Relaxed structures from a DFT study of an O vacancy in amorphous In-Ga-Zn oxide (In:Ga:Zn = 1:4:1)

They can include metastable forms and reference structures, such as a clean host or a free molecule. Learned potentials proposed many of the starting structures, and made any amorphous part.

A periodic cell (Ga48In12O101Zn12, charge +2), relaxed in r2SCAN:
173
Lattice="12.9088 0 0 0 12.9088 0 0 0 12.9088" pbc="T T T"
In 3.069 10.32 0.124
O 8.19 1.251 0.199
In 1.281 0.126 0.256
O 10.57 9.449 0.301
Ga 7.276 4.164 0.565
O 6.716 5.998 0.599
O 5.036 10.938 0.629
O 12.511 1.257 0.706
Zn 10.916 0.189 1.042
O 0.165 3.663 0.961
Ga 0.777 5.384 1.031
Ga 6.357 9.692 1.054
O 12.811 11.476 1.119
O 7.913 10.732 1.181
Ga 4.601 12.648 1.159
O 10.198 2.166 1.252
Ga 8.858 6.64 1.284
In 11.819 8.082 1.429
O 2.8 12.294 1.415
O 3.89 2.958 1.517
O 4.135 6.79 1.523
O 8.817 4.83 1.672
O 6.999 2.844 1.869
Ga 11.824 2.734 2.036
O 0.504 6.872 2.035
O 2.378 9.598 1.96
Ga 8.575 1.789 2.098
Ga 5.961 6.991 2.143
O 7.684 7.807 2.135
O 10.281 7.143 2.395
O 5.42 8.875 2.483
Ga 0.825 10.567 2.463
O 9.393 12.871 2.692
O 4.834 0.438 2.818
Ga 2.591 3.177 2.796
O 1.771 4.814 2.842
Ga 8.475 11.184 2.937
In 5.425 2.481 3.096
Zn 3.534 5.753 3.093
Ga 3.662 9.072 3.127
O 11.42 4.204 3.16
O 12.752 9.165 3.163
Ga 9.572 4.407 3.324
O 1.87 1.616 3.386
O 11.936 1.427 3.495
Zn 2.926 12.859 3.533
Ga 0.823 7.663 3.639
O 9.004 2.645 3.738
O 5.447 6.099 3.664
O 9.493 9.986 3.814
O 1.425 11.608 3.831
O 6.92 11.205 3.904
O 3.995 3.686 4.038
O 2.682 7.665 4.014
In 9.035 7.891 3.957
Ga 10.648 0.262 4.142
Zn 0.061 4.807 4.223
Zn 5.782 12.603 4.411
O 8.835 5.685 4.467
Zn 6.188 9.492 4.474
O 4.26 10.088 4.517
Ga 0.497 1.659 4.621
O 11.54 11.631 4.568
O 6.351 1.531 4.788
O 0.069 6.629 4.951
O 7.24 8.004 5.067
O 0.536 3.309 5.375
Ga 6.135 6.522 5.356
Ga 10.627 10.165 5.41
Ga 0.394 11.469 5.369
O 4.024 12.739 5.383
O 10.458 8.303 5.497
In 8.173 1.937 5.616
O 9.781 0.623 5.7
Ga 4.043 4.19 5.849
Ga 3.111 7.247 5.827
O 0.533 0.378 5.962
Ga 3.611 11.018 5.979
O 2.752 5.486 6.114
O 4.849 7.663 6.071
O 5.73 4.853 6.171
Ga 11.696 7.176 6.16
Ga 8.946 5.37 6.274
O 12.43 10.09 6.358
O 1.881 10.898 6.501
O 8.354 3.666 6.642
Zn 4.397 1.268 6.677
O 3.146 2.832 6.699
O 10.683 5.707 6.654
O 9.554 10.879 6.809
Ga 1.438 3.508 7.007
O 1.988 8.047 7.02
O 4.695 10.393 7.308
O 7.64 6.066 7.422
Ga 0.938 9.521 7.408
Ga 9.956 12.62 7.39
O 5.827 2.424 7.603
Ga 6.737 4.108 7.686
O 0.386 4.814 7.748
Zn 5.306 8.579 7.716
Ga 0.412 0.472 7.805
O 12.409 7.676 7.843
O 8.604 0.957 8.005
Zn 11.393 4.726 8.107
O 11.601 0.006 8.229
O 0.877 2.208 8.29
In 1.466 6.455 8.269
O 4.461 0.252 8.452
In 8.586 10.044 8.52
O 10.963 2.935 8.608
O 9.414 8.1 8.73
Ga 5.048 11.467 8.754
Ga 7.84 7.099 8.923
O 4.14 7.471 8.863
O 6.878 8.7 8.883
O 6.914 11.437 8.856
Ga 9.255 2.408 9.004
Ga 11.084 7.474 9.111
O 1.528 12.719 9.126
Ga 5.232 1.786 9.228
O 8.04 3.72 9.197
O 1.472 9.784 9.203
O 5.73 4.646 9.254
O 2.756 5.085 9.268
O 9.477 11.786 9.353
Ga 12.501 2.703 9.57
Ga 4.387 5.793 9.609
Ga 7.904 12.835 9.617
O 10.864 5.753 9.694
Zn 2.234 1.336 10.139
In 3.141 8.796 10.055
O 4.617 10.349 10.192
Ga 1.116 11.3 10.194
O 6.7 1.271 10.259
O 3.864 2.344 10.306
O 1.309 7.15 10.324
In 11.043 12.762 10.393
O 9.441 1.353 10.59
Ga 7.072 4.313 10.638
O 7.424 6.28 10.554
O 11.411 8.317 10.718
Zn 6.484 9.92 10.74
O 12.541 1.279 10.766
O 0.37 3.828 10.784
Zn 1.696 5.136 10.866
O 12.329 11.175 10.885
O 8.63 9.704 11.169
O 4.68 6.333 11.421
O 7.395 11.987 11.491
Ga 0.085 7.701 11.559
In 10.647 5.25 11.699
Ga 9.867 8.509 11.756
O 2.055 11.587 11.751
O 11.072 3.268 11.92
Ga 6.38 6.934 11.927
O 8.527 4.016 11.996
Ga 6.775 0.751 12.051
O 1.945 1.853 12.132
O 5.996 3.663 12.084
O 3.082 8.497 12.104
Ga 9.488 2.372 12.224
Ga 0.009 2.624 12.235
In 4.048 2.693 12.367
O 9.439 6.861 12.442
O 6.308 8.711 12.373
Ga 8.745 11.121 12.425
O 10.377 12.003 12.47
O 12.317 6.289 12.632
Ga 11.994 10.54 12.593
O 5.101 0.853 12.734
O 2.193 5.474 12.715
Ga 3.457 6.805 12.758
O 0.259 9.037 12.807

A periodic cell (Ga48In12O101Zn12, charge +2), relaxed in HSE06:
173
Lattice="12.9088 0 0 0 12.9088 0 0 0 12.9088" pbc="T T T"
In 3.075 10.326 0.12
In 1.286 0.117 0.244
O 8.201 1.275 0.201
O 10.578 9.445 0.308
Ga 7.284 4.165 0.555
O 6.702 5.986 0.605
O 5.03 10.936 0.625
O 12.531 1.25 0.711
Zn 10.924 0.195 1.029
O 0.175 3.656 0.962
Ga 0.753 5.386 1.017
Ga 6.351 9.694 1.043
O 12.835 11.466 1.103
O 10.219 2.156 1.245
O 7.911 10.724 1.185
Ga 4.603 12.643 1.159
Ga 8.861 6.643 1.295
In 11.814 8.09 1.446
O 2.803 12.299 1.397
O 3.896 2.948 1.503
O 4.128 6.818 1.509
O 8.834 4.836 1.663
O 7.018 2.859 1.868
Ga 11.835 2.729 2.038
O 2.396 9.616 1.953
Ga 8.593 1.804 2.089
O 0.464 6.844 2.058
Ga 5.952 6.988 2.14
O 7.676 7.783 2.148
O 10.27 7.168 2.401
O 5.423 8.878 2.475
Ga 0.841 10.569 2.453
O 9.394 12.873 2.702
O 4.826 0.431 2.815
Ga 2.615 3.174 2.799
O 1.791 4.804 2.843
Ga 8.477 11.186 2.939
In 5.44 2.463 3.068
Zn 3.505 5.787 3.076
Ga 3.665 9.073 3.125
O 12.769 9.166 3.143
O 11.44 4.203 3.15
Ga 9.6 4.427 3.31
O 1.87 1.629 3.399
O 11.939 1.424 3.501
Zn 2.922 12.873 3.528
Ga 0.809 7.66 3.642
O 9.042 2.665 3.713
O 5.41 6.107 3.657
O 9.481 9.985 3.827
O 1.42 11.614 3.823
O 6.929 11.211 3.908
O 4.024 3.627 4.034
O 2.665 7.685 4.015
In 9.028 7.892 3.967
Ga 10.65 0.261 4.144
Zn 0.083 4.807 4.222
Zn 5.797 12.621 4.413
O 8.863 5.686 4.468
Zn 6.198 9.497 4.452
O 4.267 10.086 4.509
Ga 0.496 1.659 4.626
O 11.535 11.631 4.583
O 6.423 1.529 4.713
O 0.053 6.635 4.953
O 7.223 7.985 5.056
Ga 6.096 6.523 5.345
O 0.518 3.303 5.385
Ga 10.627 10.167 5.417
Ga 0.399 11.469 5.364
O 4.042 12.745 5.393
O 10.46 8.309 5.495
In 8.205 1.971 5.558
O 9.78 0.639 5.698
Ga 4.04 4.177 5.823
Ga 3.091 7.233 5.827
O 0.532 0.372 5.966
O 2.748 5.469 6.029
Ga 3.635 11.022 5.967
O 4.824 7.654 6.08
O 5.717 4.859 6.167
Ga 11.679 7.166 6.166
Ga 8.931 5.365 6.274
O 12.45 10.094 6.362
O 1.905 10.887 6.472
O 8.324 3.665 6.628
Zn 4.33 1.261 6.724
O 3.126 2.845 6.699
O 10.661 5.707 6.666
O 9.562 10.888 6.816
Ga 1.422 3.513 7.008
O 1.973 8.023 7.031
O 4.716 10.405 7.299
O 7.644 6.057 7.435
Ga 0.972 9.535 7.393
Ga 9.953 12.633 7.384
O 5.79 2.429 7.611
Ga 6.716 4.101 7.682
O 0.384 4.826 7.746
Zn 5.301 8.586 7.711
Ga 0.394 0.482 7.806
O 12.381 7.66 7.849
O 8.619 0.936 8.038
Zn 11.389 4.73 8.114
O 11.588 0.014 8.233
O 0.847 2.214 8.284
In 1.412 6.476 8.3
O 4.462 0.242 8.478
In 8.596 10.047 8.509
O 10.948 2.95 8.639
O 9.405 8.108 8.739
Ga 5.072 11.464 8.751
Ga 7.837 7.099 8.924
O 4.158 7.502 8.891
O 6.89 8.704 8.872
O 6.932 11.428 8.859
Ga 9.247 2.396 9.023
Ga 11.069 7.477 9.123
O 1.508 12.729 9.127
Ga 5.246 1.774 9.239
O 8.015 3.694 9.193
O 5.728 4.676 9.249
O 1.495 9.799 9.19
O 2.744 5.132 9.264
O 9.485 11.759 9.378
Ga 12.484 2.685 9.586
Ga 4.38 5.813 9.607
Ga 7.919 12.816 9.633
O 10.865 5.759 9.71
In 3.15 8.821 10.054
Zn 2.236 1.338 10.151
O 4.634 10.348 10.179
Ga 1.114 11.304 10.189
O 6.71 1.254 10.26
O 3.881 2.332 10.321
O 1.273 7.156 10.331
In 11.04 12.744 10.394
O 9.456 1.35 10.605
Ga 7.067 4.322 10.628
O 7.418 6.286 10.558
O 11.393 8.314 10.729
Zn 6.492 9.87 10.72
O 12.519 1.267 10.779
O 0.399 3.789 10.783
Zn 1.682 5.139 10.866
O 12.335 11.168 10.888
O 8.617 9.692 11.201
O 4.67 6.333 11.426
O 7.425 12.003 11.499
Ga 0.059 7.687 11.57
In 10.629 5.253 11.702
O 2.054 11.574 11.746
Ga 9.862 8.506 11.775
O 11.082 3.285 11.928
Ga 6.369 6.918 11.937
O 8.533 4.019 11.987
Ga 6.8 0.755 12.053
O 1.955 1.83 12.132
O 6.006 3.664 12.075
O 3.079 8.516 12.089
Ga 9.502 2.381 12.219
Ga 0.015 2.616 12.243
In 4.073 2.667 12.369
O 6.301 8.695 12.378
Ga 8.75 11.116 12.432
O 9.437 6.859 12.453
O 10.384 11.989 12.476
O 12.299 6.274 12.634
Ga 12.001 10.529 12.594
O 2.167 5.516 12.713
Ga 3.445 6.825 12.749
O 5.135 0.852 12.754
O 0.241 9.012 12.82

A periodic cell (Ga48In12O101Zn12, charge +2), relaxed in r2SCAN:
173
Lattice="12.9088 0 0 0 12.9088 0 0 0 12.9088" pbc="T T T"
In 2.981 10.326 0.131
O 8.169 1.174 0.184
In 1.241 0.161 0.286
O 10.596 9.418 0.331
Ga 7.181 4.165 0.564
O 6.67 6.019 0.564
O 4.96 10.951 0.613
O 12.464 1.281 0.732
O 0.026 3.727 0.995
Ga 6.303 9.746 1.028
Zn 10.875 0.204 1.054
Ga 0.923 5.319 1.121
O 7.883 10.741 1.186
O 12.796 11.481 1.152
Ga 4.554 12.669 1.155
O 10.135 2.18 1.284
Ga 8.9 6.597 1.278
In 11.854 8.016 1.4
O 2.759 12.342 1.45
O 3.904 2.826 1.548
O 4.14 6.916 1.495
O 8.698 4.809 1.7
O 6.933 2.785 1.819
O 0.559 6.857 2.005
O 2.366 9.61 1.977
Ga 8.509 1.736 2.078
Ga 11.737 2.778 2.097
Ga 5.995 7.025 2.1
O 7.733 7.775 2.118
O 10.312 7.089 2.404
O 5.461 8.902 2.489
Ga 0.787 10.531 2.495
O 1.963 4.816 2.684
O 9.38 12.848 2.691
O 4.872 0.391 2.822
Ga 2.641 3.153 2.841
Ga 8.466 11.157 2.942
Zn 3.604 5.769 3.027
In 5.435 2.426 3.14
Ga 3.666 9.023 3.094
O 12.751 9.095 3.172
O 11.212 4.158 3.295
Ga 9.356 4.33 3.358
O 11.897 1.446 3.525
O 1.859 1.631 3.454
Zn 2.891 12.845 3.541
O 5.479 6.09 3.601
Ga 0.82 7.571 3.642
O 8.803 2.572 3.763
O 9.505 9.962 3.799
O 1.384 11.593 3.848
In 9.034 7.87 3.932
O 2.688 7.618 4.001
O 6.943 11.185 3.957
O 4.035 3.657 4.082
Ga 10.615 0.257 4.152
Zn 5.741 12.532 4.423
O 8.706 5.659 4.494
Zn 6.167 9.475 4.49
O 4.229 10.041 4.508
Ga 0.463 1.67 4.65
O 11.512 11.631 4.588
Zn 12.329 4.763 4.745
O 6.218 1.48 4.936
O 0.024 6.611 4.98
O 7.25 7.999 5.053
Ga 6.169 6.5 5.294
Ga 10.594 10.157 5.413
Ga 0.364 11.466 5.387
O 3.971 12.699 5.352
O 0.443 3.297 5.466
O 10.38 8.29 5.547
O 9.749 0.616 5.708
In 8.084 1.868 5.712
Ga 3.13 7.248 5.811
Ga 4.069 4.194 5.884
O 0.498 0.378 5.983
O 4.876 7.639 6.033
Ga 3.569 10.985 5.959
O 5.774 4.86 6.162
O 2.793 5.498 6.21
Ga 11.692 7.248 6.18
Ga 8.995 5.324 6.275
O 12.406 10.053 6.345
O 10.823 5.558 6.418
O 1.849 10.906 6.526
Zn 4.484 1.278 6.586
O 3.152 2.82 6.696
O 8.399 3.627 6.669
O 9.541 10.878 6.816
Ga 1.458 3.498 7.043
O 1.964 8.052 6.968
O 4.683 10.361 7.273
Ga 0.921 9.514 7.413
Ga 9.952 12.616 7.393
O 7.744 6.027 7.46
O 5.842 2.46 7.622
Ga 6.77 4.135 7.705
Zn 5.308 8.547 7.692
Ga 0.4 0.485 7.824
O 0.41 4.828 7.762
O 12.403 7.679 7.851
O 8.584 0.967 7.991
Zn 11.416 4.766 8.085
O 11.583 0.028 8.248
In 1.558 6.443 8.24
O 0.876 2.219 8.342
O 4.492 0.247 8.363
In 8.568 10.04 8.522
O 10.952 2.976 8.607
O 9.426 8.119 8.722
Ga 5.038 11.459 8.698
O 4.06 7.45 8.794
O 6.905 11.43 8.839
Ga 7.866 7.097 8.94
O 6.869 8.675 8.863
Ga 9.248 2.425 8.993
Ga 11.098 7.525 9.134
O 1.507 12.72 9.14
Ga 5.205 1.766 9.209
O 8.018 3.711 9.225
O 5.741 4.7 9.244
O 1.447 9.786 9.213
O 2.757 5.037 9.301
O 9.458 11.796 9.351
Ga 12.472 2.726 9.591
Ga 4.371 5.801 9.606
O 10.831 5.782 9.637
Ga 7.887 12.845 9.589
In 3.146 8.805 10.032
O 4.6 10.364 10.15
Zn 2.189 1.34 10.162
Ga 1.095 11.304 10.208
O 6.668 1.233 10.257
O 3.844 2.294 10.308
O 1.326 7.153 10.293
In 11.018 12.771 10.41
O 9.412 1.355 10.578
O 7.442 6.294 10.57
Ga 7.041 4.327 10.655
O 11.434 8.346 10.73
O 12.507 1.309 10.789
O 0.242 3.911 10.824
Zn 6.459 10.005 10.761
Zn 1.659 5.138 10.868
O 12.31 11.195 10.906
O 8.661 9.682 11.182
O 4.675 6.422 11.377
Ga 0.142 7.756 11.544
O 7.349 11.917 11.488
In 10.798 5.27 11.659
Ga 9.889 8.488 11.785
O 2.031 11.64 11.763
O 10.995 3.27 11.939
Ga 6.38 6.981 11.905
Ga 6.737 0.689 12.042
O 8.419 3.973 12.021
O 1.885 1.91 12.15
O 5.891 3.717 12.076
O 3.043 8.521 12.078
Ga 9.41 2.378 12.223
Ga 12.844 2.649 12.274
In 4.014 2.689 12.376
O 9.497 6.812 12.44
O 6.301 8.757 12.357
Ga 8.735 11.1 12.429
O 10.358 11.992 12.488
O 12.36 6.36 12.606
Ga 11.986 10.551 12.621
O 5.062 0.831 12.701
O 2.238 5.451 12.694
Ga 3.454 6.834 12.733
O 0.302 9.088 12.797

A periodic cell (Ga48In12O101Zn12, charge +2), relaxed in HSE06:
173
Lattice="12.9088 0 0 0 12.9088 0 0 0 12.9088" pbc="T T T"
In 3.017 10.329 0.13
O 8.19 1.216 0.183
In 1.255 0.135 0.264
O 10.593 9.422 0.334
Ga 7.221 4.165 0.552
O 6.669 6.001 0.583
O 4.981 10.942 0.619
O 12.496 1.262 0.726
Zn 10.896 0.203 1.029
O 0.071 3.694 0.989
Ga 6.314 9.726 1.038
Ga 0.908 5.309 1.138
O 12.819 11.466 1.127
O 7.886 10.734 1.189
Ga 4.571 12.654 1.159
O 10.176 2.168 1.262
Ga 8.869 6.625 1.292
In 11.833 8.007 1.408
O 2.774 12.328 1.42
O 3.925 2.84 1.526
O 4.134 6.907 1.483
O 8.745 4.826 1.676
O 6.98 2.813 1.833
O 2.381 9.617 1.965
Ga 8.552 1.763 2.074
Ga 11.772 2.758 2.082
O 0.487 6.807 2.055
Ga 5.968 7.015 2.111
O 7.694 7.779 2.137
O 10.274 7.131 2.409
O 5.436 8.898 2.489
Ga 0.801 10.532 2.475
O 1.965 4.795 2.692
O 9.386 12.858 2.699
O 4.843 0.391 2.825
Ga 2.669 3.141 2.831
Ga 8.467 11.17 2.942
Zn 3.568 5.799 3.024
In 5.46 2.414 3.105
Ga 3.655 9.042 3.113
O 12.758 9.104 3.145
O 11.28 4.175 3.247
Ga 9.432 4.377 3.33
O 11.916 1.442 3.522
O 1.869 1.633 3.452
Zn 2.897 12.85 3.533
O 5.435 6.099 3.614
O 8.911 2.614 3.73
Ga 0.796 7.588 3.651
O 9.485 9.972 3.816
O 1.39 11.592 3.833
O 6.939 11.195 3.938
O 2.658 7.648 4.014
In 9.016 7.883 3.952
Ga 10.634 0.255 4.146
O 4.058 3.595 4.071
Zn 5.768 12.57 4.428
O 8.757 5.67 4.481
Zn 6.176 9.486 4.462
O 4.238 10.057 4.51
Ga 0.478 1.664 4.648
Zn 12.449 4.775 4.65
O 11.518 11.627 4.587
O 6.351 1.487 4.813
O 12.907 6.628 4.989
O 7.22 7.984 5.051
Ga 6.112 6.51 5.308
Ga 10.599 10.164 5.414
Ga 0.376 11.464 5.375
O 4.005 12.717 5.38
O 0.447 3.29 5.455
O 10.388 8.305 5.537
In 8.155 1.915 5.626
O 9.775 0.631 5.702
Ga 3.092 7.223 5.824
Ga 4.052 4.173 5.851
O 0.508 0.37 5.981
Ga 3.6 10.998 5.962
O 2.764 5.463 6.114
O 4.83 7.635 6.054
O 5.738 4.864 6.164
Ga 11.653 7.224 6.199
Ga 8.954 5.334 6.274
O 12.426 10.068 6.354
O 10.755 5.591 6.494
O 1.875 10.892 6.492
O 8.345 3.638 6.647
Zn 4.36 1.258 6.679
O 3.117 2.83 6.697
O 9.549 10.891 6.814
Ga 1.433 3.515 7.043
O 1.945 8.022 7.001
O 4.692 10.38 7.286
Ga 0.951 9.53 7.4
Ga 9.953 12.628 7.388
O 7.707 6.031 7.46
O 5.783 2.448 7.619
Ga 6.728 4.112 7.693
Zn 5.299 8.562 7.694
Ga 0.387 0.49 7.821
O 0.386 4.838 7.756
O 12.364 7.664 7.866
O 8.605 0.95 8.011
Zn 11.388 4.766 8.114
O 11.578 0.025 8.247
O 0.843 2.221 8.322
In 1.458 6.47 8.292
O 4.468 0.237 8.431
In 8.572 10.045 8.497
O 10.935 2.978 8.636
O 9.406 8.121 8.723
Ga 5.062 11.458 8.718
O 4.096 7.489 8.844
O 6.923 11.435 8.826
Ga 7.844 7.104 8.931
O 6.879 8.694 8.851
Ga 9.238 2.409 9.009
O 1.492 12.729 9.142
Ga 5.221 1.761 9.229
O 7.99 3.683 9.209
O 5.725 4.704 9.242
Ga 11.066 7.517 9.152
O 1.476 9.8 9.197
O 2.735 5.101 9.288
O 9.466 11.77 9.364
Ga 12.458 2.697 9.601
Ga 4.363 5.818 9.604
Ga 7.903 12.827 9.598
O 10.827 5.783 9.684
In 3.159 8.838 10.037
Zn 2.202 1.341 10.171
O 4.631 10.363 10.161
Ga 1.096 11.304 10.203
O 6.686 1.226 10.255
O 3.863 2.301 10.325
O 1.269 7.152 10.316
In 11.02 12.745 10.406
O 9.428 1.349 10.588
Ga 7.042 4.333 10.637
O 7.417 6.296 10.562
O 11.396 8.352 10.739
O 12.489 1.283 10.794
O 0.319 3.833 10.811
Zn 6.484 9.955 10.759
Zn 1.649 5.144 10.873
O 12.319 11.179 10.909
O 8.629 9.682 11.21
O 4.665 6.389 11.397
O 7.378 11.942 11.488
Ga 0.079 7.718 11.564
In 10.693 5.273 11.695
Ga 9.867 8.5 11.8
O 2.036 11.605 11.757
O 11.026 3.287 11.932
Ga 6.367 6.953 11.923
Ga 6.773 0.705 12.042
O 8.465 3.998 11.999
O 1.914 1.865 12.149
O 5.939 3.694 12.071
O 3.055 8.536 12.066
Ga 9.446 2.385 12.209
Ga 12.87 2.632 12.268
In 4.055 2.656 12.376
O 9.435 6.84 12.449
O 6.294 8.726 12.376
Ga 8.736 11.105 12.437
O 10.362 11.983 12.483
O 12.276 6.346 12.627
Ga 11.997 10.525 12.617
O 5.11 0.827 12.728
O 2.187 5.511 12.701
Ga 3.44 6.85 12.727
O 0.273 9.039 12.816

A periodic cell (Ga48In12O101Zn12, charge +2), relaxed in r2SCAN:
173
Lattice="12.9088 0 0 0 12.9088 0 0 0 12.9088" pbc="T T T"
O 8.193 1.2 0.13
In 2.738 10.217 0.117
In 1.27 0.182 0.289
O 10.767 9.369 0.304
Ga 7.19 4.17 0.521
O 6.757 6.062 0.483
O 4.976 10.817 0.482
O 12.473 1.287 0.709
Zn 10.868 0.214 1.004
O 0.066 3.731 0.974
Ga 1.011 5.29 1.116
Ga 6.403 9.626 1.139
O 12.815 11.488 1.145
Ga 4.568 12.54 1.075
O 10.148 2.19 1.25
Ga 8.811 6.631 1.186
O 7.917 10.728 1.175
O 4.183 6.804 1.433
In 11.843 7.916 1.379
O 2.77 12.258 1.42
O 3.908 2.805 1.528
O 8.677 4.838 1.661
O 6.943 2.781 1.777
Ga 8.522 1.742 2.041
O 0.592 6.834 1.969
O 7.666 7.89 2.02
O 2.307 9.577 2.021
Ga 11.755 2.779 2.064
Ga 5.978 6.995 2.053
O 10.227 7.088 2.342
O 5.392 8.86 2.522
Ga 0.721 10.523 2.523
O 4.887 0.311 2.739
O 2.003 4.798 2.683
O 9.378 12.856 2.666
Ga 2.659 3.123 2.841
Ga 8.477 11.165 2.929
Zn 3.654 5.727 3.01
In 5.44 2.359 3.076
O 12.712 9.046 3.13
Ga 3.633 9.062 3.13
O 11.228 4.169 3.249
Ga 9.37 4.349 3.297
O 1.861 1.594 3.412
O 11.899 1.443 3.498
Zn 2.899 12.805 3.489
O 5.532 6.028 3.552
Ga 0.839 7.559 3.607
O 8.821 2.589 3.717
O 9.494 9.973 3.815
O 1.367 11.582 3.85
In 9.039 7.883 3.899
O 6.917 11.14 3.893
O 2.698 7.607 3.973
Ga 10.624 0.242 4.122
O 4.065 3.608 4.062
O 8.722 5.664 4.446
Zn 5.727 12.493 4.381
Zn 6.146 9.45 4.5
O 4.213 10.083 4.519
Ga 0.469 1.655 4.619
O 11.501 11.61 4.577
Zn 12.317 4.75 4.736
O 6.236 1.439 4.87
O 0.041 6.601 4.941
O 7.26 7.978 4.993
Ga 6.198 6.477 5.249
O 3.961 12.711 5.316
O 0.47 3.29 5.42
Ga 0.34 11.465 5.39
O 10.377 8.273 5.524
Ga 10.559 10.152 5.455
O 9.733 0.576 5.667
In 8.095 1.863 5.651
Ga 3.144 7.245 5.778
Ga 4.094 4.181 5.854
O 4.893 7.647 5.939
O 0.474 0.381 5.967
Ga 3.534 11.017 5.967
O 5.791 4.858 6.135
Ga 11.714 7.255 6.136
Ga 9.034 5.302 6.215
O 2.822 5.494 6.177
O 12.396 10.028 6.322
O 10.865 5.54 6.357
Zn 4.496 1.274 6.548
O 1.817 10.924 6.535
O 8.43 3.611 6.617
O 3.172 2.817 6.674
O 1.991 8.064 6.939
O 9.55 10.847 6.891
Ga 1.475 3.484 7.005
O 4.618 10.353 7.278
O 7.791 5.997 7.397
Ga 0.904 9.497 7.401
Ga 9.949 12.598 7.372
O 5.868 2.454 7.574
Zn 5.329 8.55 7.603
Ga 6.811 4.129 7.661
O 0.447 4.827 7.724
Ga 0.385 0.489 7.809
O 12.439 7.677 7.806
O 8.617 1.024 7.931
Zn 11.454 4.799 8.05
O 11.57 0.032 8.239
In 1.606 6.432 8.195
O 4.473 0.272 8.329
O 0.89 2.219 8.311
O 10.996 3.007 8.558
O 4.084 7.453 8.736
O 9.46 8.141 8.743
O 6.904 8.635 8.652
In 8.501 10.056 8.705
Ga 5.046 11.477 8.656
O 6.889 11.532 8.691
Ga 7.904 7.107 8.845
Ga 9.298 2.466 8.953
Ga 11.136 7.558 9.099
O 1.508 12.728 9.112
Ga 5.193 1.796 9.162
O 8.047 3.729 9.182
O 5.76 4.673 9.198
O 1.418 9.783 9.202
O 2.803 5.032 9.259
Ga 7.836 0.025 9.417
O 9.396 11.878 9.376
Ga 4.416 5.809 9.549
Ga 12.502 2.748 9.561
O 10.9 5.81 9.606
In 3.138 8.796 9.964
Zn 2.209 1.326 10.136
O 4.447 10.479 10.12
O 6.669 1.252 10.22
Ga 1.102 11.319 10.187
O 3.849 2.3 10.287
O 1.406 7.159 10.254
In 10.995 12.804 10.41
O 7.472 6.308 10.487
O 9.447 1.435 10.55
Ga 7.062 4.351 10.612
O 11.531 8.388 10.678
O 12.504 1.342 10.769
O 0.267 3.932 10.798
Zn 1.708 5.126 10.821
O 12.313 11.249 10.888
O 8.806 9.727 11.13
O 4.755 6.397 11.319
Zn 5.808 10.466 11.433
Ga 0.226 7.809 11.491
In 10.843 5.322 11.625
O 7.208 11.885 11.563
Ga 9.987 8.522 11.736
O 2.041 11.682 11.738
Ga 6.445 7.051 11.811
Ga 6.748 0.738 12.013
O 11.024 3.333 11.957
O 5.909 3.694 12.046
O 8.431 4.006 11.98
O 3.21 8.502 12.022
O 1.901 1.914 12.132
Ga 9.436 2.428 12.188
Ga 12.861 2.664 12.246
In 4.029 2.665 12.359
O 9.53 6.858 12.389
O 6.357 8.784 12.377
Ga 8.696 11.107 12.37
O 10.33 11.986 12.473
O 2.274 5.439 12.65
O 12.387 6.455 12.568
O 0.537 9.209 12.647
Ga 12.066 10.561 12.589
O 5.056 0.785 12.668
Ga 3.529 6.792 12.663
